Relaxed structures: Fm-3m Cu(100) on P42/mnm MoO2(001)

4 cells of Cu(100) on 1 of MoO2(001), with [01-1] along [100]; the film is strained by −2.7% and −2.7% in the plane and +3.3% along its normal. The learned potential PET-MAD placed the film on the substrate, for up to three pairs of terminations. DFT then relaxed up to 6 Å on each side of the interface, with the rest of the substrate held and the rest of the film rigid, and the same atoms of each slab alone.

The interface (Cu28Mo9O18), relaxed in r2SCAN+rVV10:
55
Lattice="4.912 0 0 0 4.912 0 0 0 38.4" pbc="T T F"
O 1.306 1.305 7.317
O 3.607 3.607 7.309
Mo 4.91 4.91 7.562
O 3.824 1.087 8.717
Mo 2.455 2.452 8.67
O 1.086 3.823 8.712
O 1.378 1.375 9.999
O 3.535 3.534 9.998
Mo 0 4.91 10.005
Mo 2.457 2.454 11.233
O 3.851 1.058 11.412
O 1.057 3.852 11.411
Mo 0 0 12.82
O 1.382 1.382 12.82
O 3.53 3.53 12.82
O 3.831 1.081 14.143
O 1.081 3.831 14.142
Mo 2.456 2.456 14.241
Mo 0 0 15.449
O 1.367 1.366 15.494
O 3.545 3.546 15.494
Mo 2.456 2.456 16.791
O 3.84 1.073 16.85
O 1.072 3.839 16.851
Mo 0 0 18.1
O 1.358 1.358 18.093
O 3.554 3.554 18.092
Cu 1.317 1.311 20.091
Cu 3.597 3.593 20.09
Cu 3.759 1.151 20.294
Cu 1.155 3.753 20.292
Cu 0.001 2.452 22.026
Cu 2.457 2.452 22.006
Cu 2.457 4.908 22.026
Cu 0.001 4.907 22.057
Cu 1.23 1.225 23.86
Cu 3.682 1.226 23.876
Cu 1.231 3.677 23.876
Cu 3.683 3.679 23.86
Cu 0.001 2.452 25.699
Cu 2.457 2.452 25.699
Cu 0.001 4.908 25.699
Cu 2.457 4.908 25.699
Cu 1.23 1.224 27.516
Cu 3.686 1.224 27.516
Cu 1.23 3.681 27.516
Cu 3.686 3.681 27.516
Cu 0 2.45 29.347
Cu 2.456 2.45 29.347
Cu 0 4.906 29.347
Cu 2.456 4.906 29.347
Cu 1.23 1.222 31.129
Cu 3.686 1.222 31.129
Cu 1.23 3.678 31.129
Cu 3.686 3.678 31.129

The strained slab of Fm-3m Cu(100) alone (Cu28), relaxed in r2SCAN+rVV10:
28
Lattice="4.912 0 0 0 4.912 0 0 0 24" pbc="T T F"
Cu 1.229 1.219 6.571
Cu 3.685 1.219 6.571
Cu 1.229 3.675 6.571
Cu 3.685 3.675 6.571
Cu 0 2.447 8.353
Cu 2.456 2.447 8.353
Cu 0 4.903 8.353
Cu 2.456 4.903 8.353
Cu 1.228 1.22 10.182
Cu 3.684 1.22 10.182
Cu 1.228 3.675 10.182
Cu 3.684 3.675 10.182
Cu 0 2.447 11.999
Cu 2.456 2.447 11.999
Cu 0 4.904 11.999
Cu 2.456 4.904 11.999
Cu 1.229 1.22 13.816
Cu 3.685 1.22 13.816
Cu 1.229 3.676 13.816
Cu 3.685 3.676 13.816
Cu 0 2.446 15.646
Cu 2.456 2.446 15.646
Cu 0 4.902 15.646
Cu 2.456 4.902 15.646
Cu 1.229 1.218 17.429
Cu 3.685 1.218 17.429
Cu 1.229 3.674 17.429
Cu 3.685 3.674 17.429
